Relaxed structures: RuRh2Ga3

Films of RuRh2Ga3 with (10-10) faces were cut to different thicknesses. Each has the bulk's composition, and bare surfaces. Indices refer to the conventional cell of the ordered crystal (P-3m1). On the cubic axes of the simpler crystal in which Ru and Rh aren't told apart, (10-10) is of the type {211}. The in-plane lattice was held at the bulk's, and all atoms relaxed.

The (10-10) surface of RuRh2Ga3 (P-3m1), 3.7 Å film, relaxed in r2SCAN:
12
Lattice="4.2369 0 0 0 10.3876 0 0 0 15.4394" pbc="T T F"
Ga 0 0.804 6.424
Ga 0 6.05 6.493
Rh 0 3.534 6.588
Ru 0 8.683 6.709
Ga 2.118 2.597 7.569
Rh 2.118 0 7.72
Rh 2.118 5.194 7.72
Ga 2.118 7.79 7.87
Ru 0 1.705 8.731
Ga 0 4.338 8.946
Rh 0 6.853 8.851
Ga 0 9.584 9.015

The (10-10) surface of RuRh2Ga3 (P-3m1), 3.7 Å film, relaxed in PBEsol:
12
Lattice="4.2252 0 0 0 10.3601 0 0 0 15.4394" pbc="T T F"
Ga 0 0.797 6.41
Ga 0 6.03 6.473
Rh 0 3.525 6.618
Ru 0 8.663 6.733
Ga 2.113 2.595 7.597
Rh 2.113 0 7.72
Rh 2.113 5.18 7.72
Ga 2.113 7.765 7.843
Ru 0 1.698 8.706
Rh 0 6.835 8.822
Ga 0 4.33 8.967
Ga 0 9.563 9.029

The (10-10) surface of RuRh2Ga3 (P-3m1), 7.3 Å film, relaxed in r2SCAN:
24
Lattice="4.2369 0 0 0 10.3876 0 0 0 19.0986" pbc="T T F"
Ga 0 0.828 6.535
Ga 0 6.059 6.527
Rh 0 3.47 6.656
Ru 0 8.63 6.672
Ga 2.118 2.599 7.572
Rh 2.118 0.015 7.697
Rh 2.118 5.266 7.711
Ga 2.118 7.815 7.653
Ru 0 1.73 8.954
Ga 0 4.329 8.961
Rh 0 6.909 9.025
Ga 0 9.523 8.997
Ga 2.118 0.865 10.101
Rh 2.118 3.479 10.074
Ga 2.118 6.059 10.137
Ru 2.118 8.658 10.144
Ga 0 2.573 11.446
Rh 0 5.122 11.388
Rh 0 10.373 11.402
Ga 0 7.789 11.526
Ru 2.118 1.758 12.426
Rh 2.118 6.918 12.442
Ga 2.118 4.329 12.571
Ga 2.118 9.559 12.564

The (10-10) surface of RuRh2Ga3 (P-3m1), 7.3 Å film, relaxed in PBEsol:
24
Lattice="4.2252 0 0 0 10.3601 0 0 0 19.0986" pbc="T T F"
Ga 0 0.836 6.536
Ga 0 6.051 6.525
Rh 0 3.475 6.674
Ru 0 8.623 6.689
Ga 2.113 2.588 7.579
Rh 2.113 0.01 7.7
Rh 2.113 5.241 7.714
Ga 2.113 7.786 7.651
Ru 0 1.73 8.957
Ga 0 4.324 8.972
Rh 0 6.894 9.019
Ga 0 9.504 9.004
Ga 2.113 0.856 10.095
Rh 2.113 3.466 10.08
Ga 2.113 6.036 10.127
Ru 2.113 8.63 10.141
Ga 0 2.574 11.447
Rh 0 5.119 11.385
Rh 0 10.35 11.399
Ga 0 7.772 11.519
Ru 2.113 1.737 12.409
Rh 2.113 6.885 12.425
Ga 2.113 4.309 12.574
Ga 2.113 9.524 12.563

The (10-10) surface of RuRh2Ga3 (P-3m1), 11.0 Å film, relaxed in r2SCAN:
36
Lattice="4.2369 0 0 0 10.3876 0 0 0 22.7577" pbc="T T F"
Ga 0 0.83 6.528
Ga 0 6.058 6.514
Rh 0 3.466 6.637
Ru 0 8.646 6.638
Ga 2.118 2.608 7.572
Ga 2.118 7.822 7.63
Rh 2.118 0.023 7.721
Rh 2.118 5.254 7.714
Ga 0 4.324 8.935
Ru 0 1.742 8.966
Rh 0 6.903 8.997
Ga 0 9.522 8.96
Ga 2.118 0.871 10.13
Ga 2.118 6.072 10.136
Rh 2.118 3.492 10.158
Ru 2.118 8.646 10.184
Rh 0 0 11.379
Ga 0 2.581 11.363
Rh 0 5.194 11.379
Ga 0 7.807 11.395
Ru 2.118 1.742 12.573
Ga 2.118 4.315 12.621
Rh 2.118 6.896 12.6
Ga 2.118 9.517 12.628
Ga 0 0.866 13.798
Rh 0 3.484 13.761
Ga 0 6.063 13.822
Ru 0 8.645 13.792
Rh 2.118 5.134 15.044
Rh 2.118 10.364 15.036
Ga 2.118 2.565 15.128
Ga 2.118 7.78 15.186
Ru 0 1.742 16.12
Rh 0 6.921 16.121
Ga 0 4.33 16.244
Ga 0 9.558 16.23

The (10-10) surface of RuRh2Ga3 (P-3m1), 11.0 Å film, relaxed in PBEsol:
36
Lattice="4.2252 0 0 0 10.3601 0 0 0 22.7577" pbc="T T F"
Ga 0 0.84 6.534
Ga 0 6.052 6.519
Rh 0 3.474 6.659
Ru 0 8.637 6.66
Ga 2.113 2.599 7.582
Ga 2.113 7.797 7.633
Rh 2.113 0.022 7.73
Rh 2.113 5.235 7.725
Ga 0 4.32 8.95
Ru 0 1.742 8.972
Rh 0 6.888 9
Ga 0 9.503 8.972
Ga 2.113 0.87 10.133
Ga 2.113 6.057 10.139
Rh 2.113 3.483 10.162
Ru 2.113 8.624 10.187
Rh 0 0 11.379
Ga 0 2.575 11.364
Rh 0 5.18 11.379
Ga 0 7.785 11.393
Ru 2.113 1.736 12.57
Ga 2.113 4.303 12.618
Rh 2.113 6.877 12.596
Ga 2.113 9.49 12.625
Ga 0 0.857 13.786
Rh 0 3.472 13.758
Ga 0 6.04 13.808
Ru 0 8.618 13.785
Rh 2.113 5.125 15.033
Rh 2.113 10.338 15.027
Ga 2.113 2.563 15.124
Ga 2.113 7.761 15.175
Ru 0 1.723 16.098
Rh 0 6.886 16.098
Ga 0 4.308 16.239
Ga 0 9.52 16.223
